Crystal record: Ba2HgSOBr2 (Cm)

This crystal was built from Ba2HgO2Br2 (C2/m; itself a constructed crystal) by replacing 50% of the O by S in an ordered pattern.

Method
We optimised the atoms and lattice with plane-wave HSE06 in our DFT code, keeping the symmetry. For comparison we relaxed it with r2SCAN (our DFT code), the hybrid HISS+SOC (our DFT code) and the machine-learned potential SevenNet-0.

Computing times, on virtual CPUs of a shared AMD EPYC server
Method | k-points | One run
HSE06 (our DFT code) | 6×6×4 | 68 s on 4 CPUs
r2SCAN (our DFT code) | 6×6×4 | 77 s on 1 CPU
mBEEF (VASP) | 6×6×4 | not given
r2SCAN+D3(BJ) (GPAW) | 6×6×4 | not given
HISS+SOC (our DFT code) | 4×4×2 | 4.6 min on 2 CPUs
SevenNet-0 | n/a | under 1 s on 1 CPU
One run is the wall time to compute the 7-atom cell from scratch, at fixed geometry with those k-points, plus any analysis of its bands, orbitals and charges, which differs between methods. Semilocal runs correct the energies, forces and stresses of HISS+SOC (our DFT code) for a coarse k-mesh, and a single run's time leaves them out.

The formation energy's elemental references include the Br2 molecule and the S8 molecule. HISS is a doubly range-separated hybrid on PBE, with exact exchange only at middle range.

Structure
data_Ba2HgSOBr2
_symmetry_space_group_name_H-M 'Cm'
_symmetry_Int_Tables_number 8
_cell_length_a 14.176
_cell_length_b 4.41
_cell_length_c 8.515
_cell_angle_alpha 90
_cell_angle_beta 123.48
_cell_angle_gamma 90
loop_
_atom_site_label
_atom_site_fract_x
_atom_site_fract_y
_atom_site_fract_z
S1 0.165 0 0.0462
O1 0.8319 0 0.9455
Br1 0.3903 0 0.6034
Br2 0.5601 0 0.3909
Ba1 0.2257 0 0.7524
Ba2 0.8388 0 0.2675
Hg1 0.9882 0 0.9941

Stability
At 0 K, HSE06 finds no imaginary vibration at the zone centre.

Properties
Property | HSE06 | r2SCAN | HISS+SOC | SevenNet-0
Band gap (eV) | 3.89 | 3.13 | 4.45 | n/a
Formation energy (eV/atom) | −1.907 | −2.026 | n/a | −1.809
Volume per atom (Å³) | 31.72 | 31.20 | 31.12 | 32.56
Bulk modulus (GPa) | n/a | n/a | 26 | 23
Harmonic-mean electron mass (m_e) | n/a | 0.623 | 0.564 | n/a
Harmonic-mean hole mass (m_e) | n/a | 2.14 | 2.20 | n/a
Shear modulus (GPa) | n/a | n/a | 12 | 10

In HSE06 the gap is indirect.